Relaxed point defects in Pt2Bi3 (R-3)

Each is one defect in a periodic cell, named by the atoms that it adds and removes. Nearby atoms may have rearranged, and its site needn't be the most stable one. Unless it was free, the lattice is the bulk crystal's, which may come from another functional.

One Pt vacancy (Bi30Pt19), relaxed in r2SCAN:
49
Lattice="0 -8.282 -5.7188 3.5862 2.0705 -11.4375 10.7587 2.0705 5.7188" pbc="T T T"
Bi 9.508 -4.246 -12.887
Bi 6.091 -2.019 -12.909
Pt 3.643 -2.116 -11.491
Pt 3.579 -6.229 -11.367
Pt 7.134 -4.116 -11.439
Pt 7.115 0.046 -11.384
Pt 3.625 2.045 -11.436
Bi 4.785 -4.134 -9.969
Bi 12.01 -4.036 -9.988
Bi 8.423 -2.162 -9.985
Bi 4.668 -0.052 -9.966
Pt 7.205 0.007 -8.576
Pt 14.312 -0.007 -8.58
Bi 6.022 -6.2 -7.184
Bi 2.354 -4.093 -7.172
Bi 9.457 -4.045 -7.211
Bi 13.092 -2.197 -7.173
Bi 2.505 0.003 -7.182
Bi 9.712 0.012 -7.201
Bi 5.903 2.153 -7.169
Bi 13.095 2.162 -7.172
Bi 5.95 -2.194 -7.138
Pt 3.594 -6.194 -5.789
Pt 7.149 -0.042 -5.772
Pt 7.185 -4.206 -5.655
Pt 3.586 -2.071 -5.719
Pt 10.73 -2.104 -5.719
Pt 10.765 2.057 -5.677
Bi 1.27 -6.294 -4.268
Bi 11.91 -4.152 -4.253
Bi 4.668 -4.144 -4.256
Bi 1.222 -1.947 -4.3
Bi 12.043 -0.102 -4.297
Bi 4.819 -0.048 -4.266
Bi 8.257 2.044 -4.305
Bi 8.474 -6.307 -4.226
Bi 8.406 -1.954 -4.227
Pt 7.164 -4.13 -2.851
Pt 10.767 2.06 -2.868
Bi 9.525 -0.116 -1.492
Bi 2.388 -0.007 -1.469
Bi 9.674 -4.115 -1.413
Bi 5.888 -1.968 -1.422
Pt 10.746 2.136 -0.064
Pt 7.166 -4.128 -0.042
Pt 7.201 0.033 0.001
Pt 10.783 -2.029 0.053
Bi 8.219 -2.082 1.482
Bi 4.839 0.127 1.454
